Relaxed crystal structures

Ga2GeP2 (Imm2), relaxed in r2SCAN:
{"group": "Imm2", "cell": {"a": 3.892, "b": 19.426, "c": 5.494}, "sites": [["Ge", "2a", 0, 0, 0.988], ["Ge", "2b", 0, 0.5, 0.7472], ["Ga", "4d", 0, 0.3976, -0.0003], ["Ga", "4d", 0, 0.199, 0.0109], ["P", "4d", 0, 0.1012, 0.75], ["P", "4d", 0, 0.2973, 0.757]]}

ZnGeP2 (Pmc21), relaxed in r2SCAN:
{"group": "Pmc2_1", "cell": {"a": 3.79, "b": 6.659, "c": 6.306}, "sites": [["Zn", "2a", 0, 0.3284, 0], ["Ge", "2b", 0.5, 0.8406, -0.0028], ["P", "2a", 0, 0.3351, 0.3745], ["P", "2b", 0.5, 0.8339, 0.3684]]}

GaGeP (Pmn21), relaxed in r2SCAN:
{"group": "Pmn2_1", "cell": {"a": 3.91, "b": 11.73, "c": 5.521}, "sites": [["Ge", "2a", 0, 0.0865, 0], ["Ge", "2a", 0, 0.912, 0.7594], ["Ga", "2a", 0, 0.746, 0.0264], ["Ga", "2a", 0, 0.4177, 0.0351], ["P", "2a", 0, 0.2566, 0.774], ["P", "2a", 0, 0.5802, 0.7805]]}

Ga3Ge4P3 (Imm2), relaxed in r2SCAN:
{"group": "Imm2", "cell": {"a": 3.919, "b": 19.595, "c": 5.543}, "sites": [["Ga", "2a", 0, 0, 0.035], ["Ga", "4d", 0, 0.4013, 0.0247], ["Ge", "4d", 0, 0.1978, -0.0019], ["Ge", "4d", 0, 0.3022, 0.757], ["P", "2b", 0, 0.5, 0.7784], ["P", "4d", 0, 0.0961, 0.7713]]}

GaGeP (Pmn21), relaxed in r2SCAN:
{"group": "Pmn2_1", "cell": {"a": 3.908, "b": 23.446, "c": 5.526}, "sites": [["Ge", "2a", 0, 0.0423, 0], ["Ge", "2a", 0, 0.9555, 0.7565], ["Ge", "2a", 0, 0.87, 0.0114], ["Ge", "2a", 0, 0.1308, 0.7697], ["Ga", "2a", 0, 0.2137, 0.0358], ["Ga", "2a", 0, 0.7044, 0.0443], ["Ga", "2a", 0, 0.3779, 0.042], ["Ga", "2a", 0, 0.5411, 0.0418], ["P", "2a", 0, 0.7851, 0.7834], ["P", "2a", 0, 0.2964, 0.79], ["P", "2a", 0, 0.6229, 0.7893], ["P", "2a", 0, 0.4595, 0.7893]]}

GaGeP (P3m1), relaxed in r2SCAN:
{"group": "P3m1", "cell": {"a": 3.911, "c": 28.715}, "sites": [["Ge", "1a", 0, 0, 0], ["Ge", "1b", "1/3", "2/3", 0.0299], ["Ge", "1b", "1/3", "2/3", 0.1153], ["Ge", "1c", "2/3", "1/3", 0.1451], ["Ge", "1c", "2/3", "1/3", 0.2306], ["Ge", "1a", 0, 0, 0.2601], ["P", "1a", 0, 0, 0.3422], ["Ga", "1b", "1/3", "2/3", 0.3693], ["P", "1b", "1/3", "2/3", 0.4511], ["Ga", "1c", "2/3", "1/3", 0.4783], ["P", "1c", "2/3", "1/3", 0.56], ["Ga", "1a", 0, 0, 0.5872], ["P", "1a", 0, 0, 0.6689], ["Ga", "1b", "1/3", "2/3", 0.6962], ["P", "1b", "1/3", "2/3", 0.7779], ["Ga", "1c", "2/3", "1/3", 0.805], ["P", "1c", "2/3", "1/3", 0.8868], ["Ga", "1a", 0, 0, 0.9142]]}
